Relaxed point defects in Zr7In3N2 (Cmmm)

Each is one defect in a periodic cell, named by the atoms that it adds and removes. Nearby atoms may have rearranged, and its site needn't be the most stable one. Unless it was free, the lattice is the bulk crystal's, which may come from another functional.

One interstitial H atom (HIn12N8Zr28), relaxed in r2SCAN with the lattice free:
49
Lattice="8.8634 0 -0.006 4.4257 0 8.8201 -15.5019 -11.7349 -13.2241" pbc="T T T"
Zr -6.646 -11.733 -13.228
Zr -11.081 -11.73 -8.81
Zr -6.636 -11.733 -8.825
N -11.074 -9.385 -8.815
Zr -8.856 -9.397 -8.814
N -6.643 -9.382 -8.816
Zr -4.43 -9.394 -8.821
In -4.428 -11.733 -6.617
Zr -6.64 -9.413 -6.609
Zr -2.217 -9.413 -6.624
In -4.428 -7.094 -6.617
In 0.003 -7.095 -6.62
Zr -6.639 -11.73 -4.417
Zr -8.864 -9.397 -4.413
N -6.646 -9.385 -4.412
Zr -4.427 -9.394 -4.412
N -2.214 -9.382 -4.417
Zr -6.646 -7.066 -4.355
Zr -2.213 -7.063 -4.449
Zr -4.434 -4.675 -4.414
Zr 0.005 -4.673 -4.418
Zr -6.647 -9.454 -2.203
Zr -2.216 -9.43 -2.206
H -6.647 -7.489 -2.203
In -4.293 -7.049 -2.204
In -0.139 -7.049 -2.209
In -2.216 -4.609 -2.206
In 2.216 -4.598 -2.21
Zr -0.017 -2.311 -2.207
Zr 4.449 -2.311 -2.212
Zr 2.215 -7.066 -0.058
Zr -2.218 -7.063 0.036
Zr 0.002 -4.675 0.001
Zr 4.427 -4.673 -0.001
N -0.001 -2.345 -0.002
Zr 2.215 -2.345 -0.01
N 4.43 -2.341 -0.006
Zr 6.646 -2.347 0.007
In -2.219 -4.632 2.209
In 2.214 -4.632 2.198
Zr -0.003 -2.316 2.204
Zr 4.429 -2.313 2.201
In 2.213 -0.005 2.199
In 6.645 -0.005 2.202
Zr 2.212 -2.347 4.394
N 4.428 -2.341 4.407
Zr 6.643 -2.345 4.411
N 8.859 -2.345 4.403
In 6.642 -0.001 6.611
